Relaxed surfaces of HfY2Pb6Sn2Te13 (P-1)

Miller indices refer to the conventional cell with roughly a = 10.2 Å, b = 10.0 Å, c = 10.0 Å, alpha = 107.2°, beta = 106.8°, gamma = 109.0°. A slab's termination, or an adsorbate's site, needn't be the most stable one. Unless it was free, the lattice is the bulk crystal's, which may come from another functional.

A (30-1) slab (4 Hf, 24 Pb, 8 Sn, 52 Te and 8 Y atoms), relaxed in r2SCAN+rVV10:
96
Lattice="9.9918 0 0 -2.1393 25.9504 0 0 0 25.4185" pbc="T T F"
Te 7.625 25.872 7.211
Te -0.268 9.977 7.713
Te 2.175 3.993 7.809
Te 8.089 16.201 7.842
Te -0.207 19.977 7.784
Te 8.129 6.34 7.928
Te 6.069 11.581 7.928
Te 2.039 13.883 7.931
Te 2.114 24.01 7.887
Pb 8.902 2.656 7.991
Pb 1.155 6.916 8.002
Sn -0.862 12.873 8.043
Pb 2.822 21.028 7.984
Te 5.954 21.934 7.964
Pb -1.031 23.095 8.034
Te 5.941 1.789 8.129
Sn 5 4.863 8.087
Te 4.552 7.956 8.068
Pb 5.245 15.087 8.079
Te 4.104 17.924 8.14
Pb 2.932 10.97 8.184
Y 5.011 24.947 8.182
Y 6.959 18.97 8.272
Hf 7.221 9.001 8.527
Pb 2.079 3.929 10.835
Sn 2.016 13.995 10.832
Pb 8.144 15.921 10.889
Pb -0.045 20.052 10.851
Pb 8.286 5.841 11.007
Te 1.356 7.014 11.035
Pb 6.055 11.872 11.026
Te -0.875 12.935 10.984
Hf 4.019 17.91 11.042
Te 3.066 20.676 11.008
Pb 2.163 24.034 10.966
Te 9.085 2.819 11.059
Te 5.202 4.928 11.067
Y 4.273 7.93 11.094
Te 5.038 15.156 11.124
Te 1.318 16.939 11.13
Sn 6.123 21.958 11.056
Te -1.028 23.002 11.081
Te 5.145 25.006 11.142
Y 6.131 1.913 11.152
Te 3.054 10.774 11.241
Te 6.819 18.946 11.222
Te 7.227 8.995 11.265
Te 3.246 0.923 11.482
Te 4.176 17.958 13.936
Te 4.369 8.108 14.178
Te 0.195 9.886 14.154
Te -1.536 25.886 14.197
Te 6.105 1.943 14.289
Te 2.385 3.725 14.294
Y 3.15 10.951 14.325
Y 1.292 16.968 14.267
Te 0.139 19.826 14.277
Te 6.311 21.83 14.337
Hf 3.404 0.971 14.377
Te 8.297 5.947 14.434
Pb 1.368 7.009 14.392
Te 6.067 11.867 14.384
Pb -0.864 13.04 14.412
Te 2.221 13.953 14.352
Te 8.33 16.062 14.36
Sn -0.84 22.874 14.362
Te 2.218 24.156 14.411
Pb 9.27 2.96 14.53
Pb 3.12 20.797 14.453
Sn 5.407 4.887 14.587
Pb 5.344 14.952 14.584
Pb 5.329 24.78 14.568
Hf 0.202 9.88 16.891
Y -1.675 25.861 17.146
Pb 4.491 7.911 17.235
Y 0.272 19.885 17.236
Te 3.318 0.958 17.278
Pb 2.178 3.794 17.34
Sn 2.422 14.018 17.331
Te 1.481 17.092 17.29
Sn 8.285 6.008 17.375
Te 2.87 10.925 17.35
Pb 6.268 11.965 17.416
Pb 8.512 16.225 17.427
Pb 6.315 21.737 17.384
Pb 2.462 23.803 17.435
Te 5.384 4.998 17.487
Te 1.354 7.3 17.491
Te -0.706 12.541 17.491
Te 3.17 20.821 17.531
Te -0.67 22.898 17.454
Te 9.325 2.681 17.577
Te 5.248 14.888 17.61
Te 5.49 24.855 17.635
Te 7.691 8.904 17.706
Te 7.65 18.959 18.208

A (1-10) slab (2 Hf, 12 Pb, 4 Sn, 26 Te and 4 Y atoms), relaxed in r2SCAN+rVV10:
48
Lattice="9.9598 0 0 -4.0735 10.1154 0 0 0 33.5271" pbc="T T F"
Pb -0.097 3.736 7.992
Te 7.021 4.447 8.251
Te 1.01 6.079 9.523
Pb -1.977 6.803 10.038
Te -0.032 1.789 10.354
Sn 7.014 2.796 10.71
Te 5.005 7.993 10.923
Te 3.957 3.666 11.367
Pb 2.021 8.414 11.53
Y 1.033 4.176 11.946
Te -1.29 9.41 12.039
Te 7.927 5.004 12.551
Hf -3.989 10.1 12.724
Y 4.92 5.921 13.153
Te 7.233 0.704 13.326
Pb 3.905 1.703 13.791
Te 1.972 6.493 13.849
Te 0.937 2.227 14.347
Sn -1.111 7.637 14.56
Te 5.943 8.287 14.942
Pb 7.945 3.121 15.363
Te 4.952 4.092 15.701
Pb 2.757 9.019 15.865
Te -0.171 9.762 16.455
Te -0.966 5.587 17.072
Pb 6.066 6.329 17.662
Te 7.944 1.141 17.827
Pb 4.952 2.112 18.164
Te 2.881 7.061 18.585
Sn -0.026 7.712 18.967
Te 2 3.006 19.18
Pb -0.968 3.53 19.737
Te -3.109 8.855 19.678
Te 5.663 4.529 20.201
Y 3.903 9.427 20.374
Hf 2.852 5.248 20.804
Te 4.97 0.229 20.976
Te 0.153 5.938 21.488
Y 1.904 1.056 21.581
Pb 6.802 6.934 21.997
Te 8.94 1.566 22.16
Te 3.819 7.355 22.604
Sn 5.883 2.437 22.818
Te 2.969 3.444 23.173
Pb 0.84 8.545 23.489
Te -2.147 9.269 24.004
Te 5.876 0.785 25.276
Pb 3.034 1.497 25.535

A (1-11) slab (4 Hf, 24 Pb, 8 Sn, 52 Te and 8 Y atoms), relaxed in r2SCAN+rVV10:
96
Lattice="11.8441 0 0 1.3722 23.3666 0 0 0 27.2452" pbc="T T F"
Te 3.099 3.158 7.628
Te 2.632 22.55 8.114
Te 2.145 10.795 8.228
Pb 7.763 8.779 8.607
Te 0.482 6.535 8.657
Te 1.273 18.165 8.655
Pb 8.265 20.568 8.703
Pb 5.53 4.384 8.908
Pb 6.771 16.163 8.945
Sn 3.689 0.652 8.99
Te 10.944 2.352 9.158
Te 11.789 14.078 9.168
Sn 4.601 12.028 9.261
Pb 3.588 19.953 9.498
Pb 2.877 8.049 9.615
Te 10.212 10.264 9.645
Te 10.789 21.909 9.656
Te 9.086 17.891 9.962
Y 1.495 4.011 10.052
Te 8.423 6.251 10.069
Y 2.084 15.835 10.349
Te 6.719 1.987 10.415
Te 7.52 13.689 10.42
Hf 0.077 0.044 10.517
Hf 0.829 11.69 10.546
Te 5.864 9.752 10.718
Te 6.498 21.408 10.927
Te 4.824 17.081 11.022
Y 11.715 19.36 11.045
Y 11.014 7.634 11.105
Te 4.013 5.432 11.29
Te 2.396 1.357 11.53
Pb 9.41 3.465 11.501
Pb 10.179 15.127 11.535
Te 3.14 13.091 11.554
Sn 8.463 11.05 11.954
Te 2.271 20.953 11.988
Sn 8.937 22.821 11.974
Te 1.619 9.29 12.059
Pb 6.561 6.974 12.422
Pb 7.273 18.842 12.4
Te 11.924 5.134 12.644
Pb 5.848 14.615 12.781
Te 12.632 16.888 12.754
Pb 5.135 2.824 12.867
Te 10.388 0.813 12.979
Te 11.077 12.51 12.953
Te 9.943 20.175 13.594
Te 9.222 8.556 13.651
Te 7.405 4.551 14.266
Te 8.088 16.221 14.292
Pb 0.814 2.541 14.378
Te 6.533 11.843 14.491
Pb 1.474 14.116 14.464
Te 5.869 0.231 14.601
Pb 11.892 9.889 14.845
Pb 12.604 21.757 14.823
Te 5.702 19.441 15.186
Sn 10.228 5.91 15.272
Te 5.05 7.778 15.257
Sn 10.702 17.681 15.292
Pb 8.383 1.899 15.744
Te 3.553 4.007 15.715
Pb 8.986 13.604 15.71
Te 4.181 15.64 15.692
Te 3.308 23.298 15.955
Y 8.151 21.097 16.14
Y 7.451 9.371 16.2
Te 2.497 11.65 16.223
Te 0.823 7.323 16.318
Te 1.457 18.979 16.527
Hf 5.872 5.321 16.728
Hf 6.492 17.04 16.699
Te 11.075 3.377 16.83
Te 11.645 15.042 16.825
Y 5.237 12.896 16.896
Y 4.454 1.353 17.193
Te 10.742 22.479 17.176
Te 10.08 10.84 17.283
Te 8.376 6.822 17.589
Te 8.954 18.467 17.601
Pb 4.444 20.682 17.63
Pb 3.734 8.778 17.747
Sn 2.72 16.703 17.984
Te 6.849 3.013 18.087
Te 7.376 14.653 18.077
Pb 0.419 0.98 18.338
Sn 2.26 4.712 18.255
Pb 12.394 12.568 18.3
Pb 10.9 8.163 18.542
Te 6.048 10.566 18.59
Pb 11.403 19.951 18.638
Te 6.84 22.196 18.588
Te 5.176 17.936 19.017
Te 4.69 6.181 19.132
Te 2.85 2.206 19.617

A (01-3) slab (4 Hf, 24 Pb, 8 Sn, 52 Te and 8 Y atoms), relaxed in r2SCAN+rVV10 with the first 48 atoms held:
96
Lattice="10.1637 0 0 2.4794 25.722 0 0 0 25.2519" pbc="T T F"
Te 9.472 16.867 10.811
Te 0.931 2.77 10.95
Hf 0 0 11.045
Y 8.205 3.846 11.041
Pb 2.16 5.868 10.951
Pb 10.257 9.846 10.986
Te 1.24 12.861 11.045
Sn 8.309 13.804 11.025
Te 5.378 14.782 11.011
Pb 6.411 17.954 10.968
Te 3.395 18.952 11.013
Te 7.385 20.939 10.958
Y 4.439 21.876 11.049
Te 5.249 24.826 11.011
Te 7.394 0.896 11.079
Te 5.258 4.783 11.133
Te 9.249 6.77 11.078
Pb 6.232 7.768 11.123
Te 7.265 10.94 11.08
Sn 4.334 11.918 11.066
Pb 2.386 15.876 11.105
Pb 10.484 19.854 11.14
Te 11.712 22.952 11.141
Te 3.171 8.855 11.279
Te 0.084 0.047 13.973
Pb 7.186 1.134 14.129
Te 8.16 4.119 14.119
Te 4.186 11.672 14.111
Pb 5.415 14.77 14.112
Pb 3.349 18.748 14.147
Te 4.17 2.132 14.174
Y 5.214 5.056 14.211
Te 6.025 8.006 14.173
Hf 3.255 8.902 14.207
Te 10.649 9.798 14.241
Y 1.296 12.748 14.203
Te 2.34 15.672 14.239
Te 10.52 19.842 14.241
Sn 7.589 20.821 14.227
Te 4.495 21.763 14.207
Sn 11.564 22.706 14.186
Te 8.633 23.684 14.172
Pb 1.095 3.034 14.301
Te 2.324 6.132 14.302
Te 8.514 13.685 14.294
Pb 9.488 16.67 14.284
Pb 5.641 24.778 14.266
Te 6.427 17.757 14.441
Te 8.507 23.486 7.421
Te 1.876 15.915 7.637
Te 4.109 2.001 7.687
Te 10.275 19.576 7.689
Te 10.327 10.115 7.849
Te 2.122 5.857 7.928
Te 6.67 17.735 7.875
Sn 1.326 2.92 8.012
Te 8.132 3.862 8.015
Pb 9.194 6.819 8.047
Te 6.179 7.965 7.951
Pb 7.184 10.901 8.046
Te 4.067 12.037 8.03
Te 8.441 14.112 7.979
Y 7.462 20.664 8.023
Te 4.518 21.6 8.013
Pb 5.614 24.505 8.014
Pb 7.003 0.752 8.078
Sn 5.197 4.717 8.099
Pb 3.237 9.105 8.097
Y 11.302 13.055 8.095
Hf 9.432 16.868 8.107
Pb 11.53 22.613 8.091
Te 12.59 25.624 8.199
Te 3.308 9 17.053
Hf 6.467 17.756 17.145
Pb 4.224 2.083 17.205
Sn 8.222 4.185 17.153
Te 5.287 5.04 17.236
Sn 1.929 5.982 17.24
Pb 6.416 8.15 17.174
Pb 10.284 10.119 17.238
Pb 4.368 12.011 17.161
Te 11.38 13.024 17.239
Y 8.436 13.96 17.229
Y 4.596 21.569 17.157
Te 11.831 22.587 17.222
Pb 8.715 23.723 17.206
Pb 2.498 25.519 17.155
Te 7.24 0.937 17.301
Te 1.133 3.045 17.324
Te 7.457 20.512 17.273
Te 9.228 16.889 17.377
Te 5.571 24.509 17.403
Te 9.31 6.901 17.565
Te 5.623 15.048 17.563
Te 3.859 18.709 17.615
Te 7.391 11.138 17.83

A (1-30) slab (4 Hf, 24 Pb, 8 Sn, 52 Te and 8 Y atoms), relaxed in r2SCAN+rVV10 with the first 48 atoms held:
96
Lattice="9.9598 0 0 1.8001 26.3201 0 0 0 25.2192" pbc="T T F"
Te 8.91 17.115 10.803
Pb 3.909 2.088 10.893
Te 4.922 5.1 10.879
Te 6.85 11.292 10.906
Y 7.881 14.208 10.929
Hf 0 0 11.033
Te 0.921 2.761 11.041
Te 8.962 7.128 10.99
Pb 6.02 8.111 10.977
Sn 9.892 10.074 10.969
Te 0.9 13.16 11.033
Pb 3.86 22.196 10.964
Te 10.839 23.559 11.026
Te 4.568 25.364 10.976
Te 7.192 0.956 11.091
Pb 7.9 4.124 11.102
Y 3.879 12.112 11.137
Sn 1.868 16.246 11.097
Pb 5.74 18.209 11.09
Te 2.798 19.192 11.076
Te 4.91 15.028 11.161
Te 6.838 21.22 11.187
Pb 7.851 24.232 11.173
Te 2.85 9.205 11.264
Te 0.086 0 13.956
Pb 6.846 11.294 14.046
Te 7.859 14.305 14.032
Pb 4.997 5.081 14.117
Te 5.705 8.249 14.129
Te 1.939 16.333 14.143
Pb 8.957 17.316 14.129
Sn 2.869 19.279 14.122
Te 9.787 20.497 14.059
Y 10.818 23.413 14.082
Pb 6.876 1.094 14.243
Te 3.935 2.077 14.229
Te 2.016 6.444 14.178
Hf 2.937 9.205 14.186
Te 10.129 10.161 14.243
Te 3.858 11.967 14.194
Te 3.837 22.365 14.186
Sn 4.804 25.451 14.25
Te 7.975 4.105 14.34
Pb 8.988 7.117 14.326
Pb 10.837 13.329 14.255
Y 6.816 21.317 14.29
Te 7.847 24.233 14.313
Te 5.787 18.411 14.416
Te 9.626 19.558 7.067
Te 2.05 5.803 7.519
Te 3.83 2.123 7.73
Te 5.903 7.867 7.799
Te 7.902 14.39 7.833
Te 7.927 4.008 7.882
Te 1.615 16.168 7.915
Pb 2.521 19.181 7.942
Te 3.912 22.117 7.862
Te 7.857 24.257 7.916
Pb 4.935 25.047 7.918
Y 4.94 5.011 7.965
Sn 8.749 7.016 8.016
Te 9.824 10.018 8.002
Pb 1.043 12.902 7.972
Te 6.074 18.044 7.993
Te 9.934 0.107 8.142
Sn 7.025 0.711 8.099
Y 0.937 3.045 8.136
Pb 2.701 8.83 8.141
Te 3.925 11.942 8.089
Pb 4.858 14.933 8.114
Hf 8.842 17.086 8.083
Pb 6.848 21.116 8.076
Pb 0.236 0.375 17.078
Y 2 6.16 17.084
Sn 5.871 8.494 17.12
Te 2.963 9.098 17.077
Pb 7.848 14.409 17.143
Hf 5.854 18.439 17.136
Pb 9.839 20.593 17.105
Te 10.772 23.583 17.13
Sn 4.148 2.19 17.203
Te 8.623 17.481 17.226
Pb 3.694 22.624 17.247
Te 4.873 25.508 17.217
Y 7.957 4.194 17.254
Te 4.969 5.197 17.337
Pb 9.762 10.479 17.301
Te 6.84 11.268 17.303
Pb 2.216 16.344 17.277
Te 3.122 19.358 17.304
Te 6.993 1.339 17.42
Te 10.784 13.409 17.357
Te 6.795 21.135 17.386
Te 9.066 7.082 17.489
Te 0.887 3.403 17.7
Te 5.071 15.968 18.152

A (10-1) slab (2 Hf, 12 Pb, 4 Sn, 26 Te and 4 Y atoms), relaxed in r2SCAN+rVV10:
48
Lattice="9.9918 0 0 3.7407 10.2432 0 0 0 31.9955" pbc="T T F"
Pb 8.172 4.776 7.93
Te 10.927 5.721 8.267
Te 2.113 1.201 8.782
Sn 4.807 1.88 9.536
Te 7.002 6.846 9.746
Te 8.079 2.871 10.308
Y 9.874 7.543 10.381
Pb 11.118 3.522 10.526
Te 12.741 8.557 10.639
Pb 5.722 9.578 11.206
Te 4.345 4.175 11.357
Te 8.891 10.195 11.852
Hf 7.071 4.968 12.042
Pb 8.288 0.617 12.566
Te 9.823 5.735 12.728
Te 1.285 1.571 13.239
Pb 2.982 6.737 13.171
Te 6.085 7.201 13.655
Y 4.232 2.279 13.809
Te 7.123 3.198 14.297
Sn 9.049 8.116 14.575
Te 11.983 8.924 15.125
Te 3.034 4.404 15.716
Pb 5.18 9.83 15.728
Te 4.389 0.457 16.279
Pb 5.983 5.273 16.268
Te 9.173 6.18 16.87
Sn 12.106 6.988 17.421
Te 10.292 1.662 17.699
Y 3.191 2.581 18.186
Te 5.079 7.903 18.34
Te 6.138 3.289 18.757
Pb 8.182 8.366 18.824
Te 11.333 9.369 19.267
Pb 9.126 4.243 19.43
Hf 4.093 10.136 19.954
Te 2.273 4.909 20.143
Te 3.078 0.685 20.639
Pb 5.442 5.526 20.79
Te 8.415 6.547 21.357
Pb 6.297 1.339 21.469
Y 11.282 7.561 21.615
Te 9.335 1.989 21.688
Te 4.161 8.258 22.249
Sn 2.616 2.98 22.459
Te 5.309 3.66 23.214
Te 10.228 9.382 23.729
Pb 9.243 0.084 24.066

A (-431) slab (5 Hf, 30 Pb, 10 Sn, 65 Te and 10 Y atoms), relaxed in r2SCAN+rVV10:
120
Lattice="10.9049 0 0 -3.1708 33.3026 0 0 0 29.1352" pbc="T T F"
Te 5.627 3.804 7.786
Te 9.296 8.903 7.788
Te 9.195 1.148 7.899
Pb 3.789 1.475 7.915
Te -1.457 31.999 8.011
Pb 0.104 11.25 8.078
Pb 7.786 29.557 8.135
Hf 10.709 0.097 9.86
Te 1.713 2.39 9.932
Y 7.407 2.51 9.894
Pb 7.5 10.172 9.909
Pb 3.939 4.983 9.999
Te 8.953 5.194 10.028
Te 2.244 33.246 9.996
Sn -0.041 7.675 10.055
Te 9.318 12.833 10.058
Te 2.168 17.736 10.125
Te -1.22 28.202 10.071
Te 5.958 30.937 10.063
Te 5.298 7.816 10.239
Te 1.995 10.123 10.189
Sn 7.835 25.886 10.33
Y 0.213 30.945 10.293
Pb 3.895 20.148 10.354
Te 9.245 1.226 12.059
Sn 3.549 1.285 12.248
Te 5.633 3.782 12.195
Pb -0.11 3.854 12.185
Y 7.204 6.397 12.178
Te 9.176 8.967 12.199
Y 0.184 11.46 12.156
Pb 0.341 19.185 12.202
Te 5.868 26.801 12.189
Te 2.143 29.519 12.155
Pb 7.57 29.48 12.231
Te -1.563 32.227 12.238
Te 5.392 11.36 12.29
Pb 7.505 13.926 12.333
Te 1.69 14.154 12.336
Sn 3.597 16.48 12.299
Te 2.245 21.66 12.307
Te -1.486 24.346 12.303
Te 2.012 6.633 12.412
Hf 3.722 8.957 12.401
Pb 7.488 22.003 12.429
Te 9.082 16.698 12.516
Te 5.725 18.936 12.483
Pb 3.99 32.033 12.462
Te 1.932 10.206 14.338
Te 8.963 5.16 14.439
Te 5.373 7.757 14.387
Pb 3.592 12.697 14.372
Te -1.807 20.337 14.38
Sn 7.75 25.714 14.425
Pb 3.914 28.317 14.41
Pb 0.437 30.905 14.427
Te 9.264 12.767 14.503
Te 5.38 0.086 14.569
Te 1.768 2.428 14.566
Y -0.002 15.355 14.582
Te 1.989 17.908 14.568
Hf 7.441 17.908 14.568
Y 3.979 20.462 14.553
Te 5.618 23.05 14.632
Pb 3.54 4.912 14.708
Pb 0.064 7.5 14.725
Sn 7.132 10.103 14.71
Te -1.396 28.06 14.749
Te 5.919 30.657 14.696
Te 5.784 15.48 14.756
Pb 0.386 23.12 14.763
Te 2.045 25.611 14.797
Te 5.801 19.119 16.619
Pb -0.013 3.784 16.673
Pb 7.394 13.814 16.707
Te 9.157 16.881 16.652
Hf 0.255 26.86 16.734
Te 1.965 29.184 16.723
Te 5.463 11.47 16.832
Te 1.733 14.156 16.829
Sn 0.38 19.336 16.836
Te 2.287 21.663 16.799
Pb 7.377 21.89 16.802
Te -1.415 24.457 16.845
Sn 3.599 1.229 16.887
Te 5.54 3.59 16.897
Pb 7.312 6.336 16.904
Te 9.014 9.016 16.946
Pb 3.637 16.632 16.933
Te 5.706 26.85 16.936
Te -1.656 32.035 16.94
Te 1.835 6.297 16.98
Y 3.794 24.357 16.979
Y 7.678 29.42 16.957
Pb 4.087 31.963 16.95
Te 8.808 1.288 17.076
Y 3.764 4.872 18.842
Sn 7.047 9.931 18.805
Pb 0.082 15.668 18.781
Te 1.982 25.694 18.946
Te -1.321 28 18.896
Te 1.809 18.08 19.01
Te 1.733 2.571 19.139
Te 8.924 4.879 19.072
Te 5.197 7.615 19.064
Te 5.565 22.984 19.077
Sn 4.019 28.142 19.081
Te 5.929 30.622 19.107
Pb 0.038 30.834 19.136
Y 10.646 0.004 19.241
Te 5.435 0.124 19.204
Pb 7.382 25.645 19.227
Hf 7.344 2.417 19.275
Pb 7.096 6.259 21
Te 5.434 3.818 21.124
Pb 3.874 24.567 21.057
Pb 3.359 1.039 21.22
Te 8.858 1.366 21.236
Te 5.586 26.914 21.348
Te -1.65 32.013 21.35
